Relaxed surfaces of Ti3B4Hg2 (Immm)

Miller indices refer to the conventional cell with roughly a = 3.0 Å, b = 3.2 Å, c = 22.1 Å. A slab's termination, or an adsorbate's site, needn't be the most stable one. Unless it was free, the lattice is the bulk crystal's, which may come from another functional.

A (001) slab (4 B, 2 Hg and 3 Ti atoms), relaxed in r2SCAN:
9
Lattice="3.0111 0 0 0 3.1907 0 0 0 23.9708" pbc="T T F"
Hg 1.506 0 7.4
Ti 0 1.595 9.412
B 1.506 0 10.242
B 0 0 11.084
Ti 1.506 1.595 11.985
B 0 0 12.886
B 1.506 0 13.729
Ti 0 1.595 14.559
Hg 1.506 0 16.571
